Relaxed structures from a DFT study of a free-standing (100) film of 6 cation layers cut from non-polar orthorhombic (Pbcn) ZrO2; indexed on a 5.0 × 5.6 × 5.2 Å cell, at -1.5% biaxial strain, bare

They can include metastable forms, forms that only their symmetry keeps from distorting, and reference structures, such as a clean host or a free molecule. Many lattices were held, and may come from another functional. Learned potentials proposed many of the starting structures, and made any amorphous part.

A bulk crystal (ZrO2), relaxed in r2SCAN+rVV10 with the lattice of the film's plane held:
{"group": "Pbcn", "cell": {"a": 5.066, "b": 5.531, "c": 5.105}, "sites": [["O", "8d", 0.2351, 0.0796, 0.953], ["Zr", "4c", 0, 0.214, 0.25]]}

A film (24 O and 12 Zr atoms), relaxed in r2SCAN+rVV10:
36
Lattice="5.1053 0 0 0 5.5308 0 0 0 28.4" pbc="T T F"
O 2.733 0.475 7.019
O 2.275 3.239 7.019
Zr 3.408 2.045 8.07
Zr 1.598 4.809 8.065
O 5.09 0.558 8.855
O 5.019 3.328 8.852
O 2.495 0.812 9.521
O 2.512 3.583 9.522
Zr 0.986 2.086 10.328
Zr 4.03 4.855 10.298
O 0.163 3.723 11.435
O 4.848 0.936 11.452
O 2.222 2.24 11.963
O 2.782 5.03 11.98
Zr 3.594 1.185 13.086
Zr 1.397 4.034 13.067
O 0.011 2.348 14.09
O 4.988 5.11 14.136
O 2.588 2.861 14.289
O 2.437 0.051 14.456
Zr 3.955 3.876 15.445
Zr 1.316 1.473 15.489
O 0.615 3.32 16.42
O 3.162 1.928 16.465
O 0.521 0.464 17.078
O 3.113 4.733 17.128
Zr 3.796 0.978 18.118
Zr 1.264 4.264 18.132
O 5.007 2.577 18.937
O 2.444 2.664 18.954
O 0.017 5.321 19.539
O 2.557 5.444 19.541
Zr 3.858 3.62 20.342
Zr 1.301 1.623 20.36
O 2.863 2.227 21.38
O 0.304 3.015 21.381

A film (24 O and 12 Zr atoms), relaxed in r2SCAN+rVV10:
36
Lattice="5.1053 0 0 0 5.5308 0 0 0 28.4" pbc="T T F"
O 2.858 0.71 6.99
O 2.427 3.476 6.99
Zr 3.544 2.271 8.042
Zr 1.741 5.036 8.042
O 0.12 0.794 8.805
O 0.06 3.559 8.805
O 2.619 1.031 9.499
O 2.667 3.796 9.498
Zr 1.104 2.322 10.27
Zr 4.181 5.088 10.27
O 4.89 1.255 11.363
O 0.397 4.021 11.362
O 2.313 2.414 11.98
O 2.972 5.18 11.979
Zr 3.683 1.378 13.064
Zr 1.603 4.143 13.064
O 0.065 2.656 13.938
O 0.116 5.422 13.938
O 2.618 0.145 14.464
O 2.669 2.91 14.463
Zr 1.131 1.424 15.338
Zr 4.156 4.189 15.338
O 4.868 0.387 16.423
O 0.421 3.153 16.422
O 2.339 1.55 17.039
O 2.949 4.316 17.038
Zr 3.658 0.484 18.131
Zr 1.631 3.249 18.131
O 0.07 1.771 18.903
O 0.115 4.536 18.903
O 2.677 2.013 19.595
O 2.613 4.778 19.595
Zr 0.993 0.531 20.359
Zr 4.297 3.296 20.359
O 0.315 2.096 21.41
O 4.976 4.862 21.41

A film (24 O and 12 Zr atoms), relaxed in r2SCAN+rVV10:
36
Lattice="5.1053 0 0 0 5.5308 0 0 0 28.7" pbc="T T F"
O 4.766 2.206 6.98
O 0.124 4.972 6.981
Zr 4.095 0.635 8.028
Zr 0.795 3.399 8.027
O 2.412 2.113 8.789
O 2.479 4.876 8.794
O 5.021 1.869 9.484
O 4.975 4.631 9.485
Zr 1.429 0.578 10.255
Zr 3.461 3.343 10.257
O 2.754 1.641 11.339
O 2.139 4.406 11.349
O 0.221 0.48 11.958
O 4.662 3.25 11.98
Zr 3.947 1.506 13.047
Zr 0.94 4.283 13.049
O 2.459 0.249 13.906
O 2.399 2.976 13.928
O 4.963 5.514 14.434
O 4.998 2.729 14.479
Zr 1.383 1.461 15.341
Zr 3.5 4.222 15.305
O 2.069 5.227 16.313
O 2.674 2.543 16.475
O 4.549 4.157 17.036
O 0.187 1.246 17.112
Zr 3.991 2.396 18.107
Zr 1.044 5.131 18.081
O 2.652 0.864 18.733
O 0.553 3.394 19.114
O 0.413 0.352 19.96
O 3.265 3.05 20.013
Zr 2.012 1.502 20.672
Zr 4.681 4.195 20.877
O 3.152 0.126 21.477
O 0.763 2.881 21.72
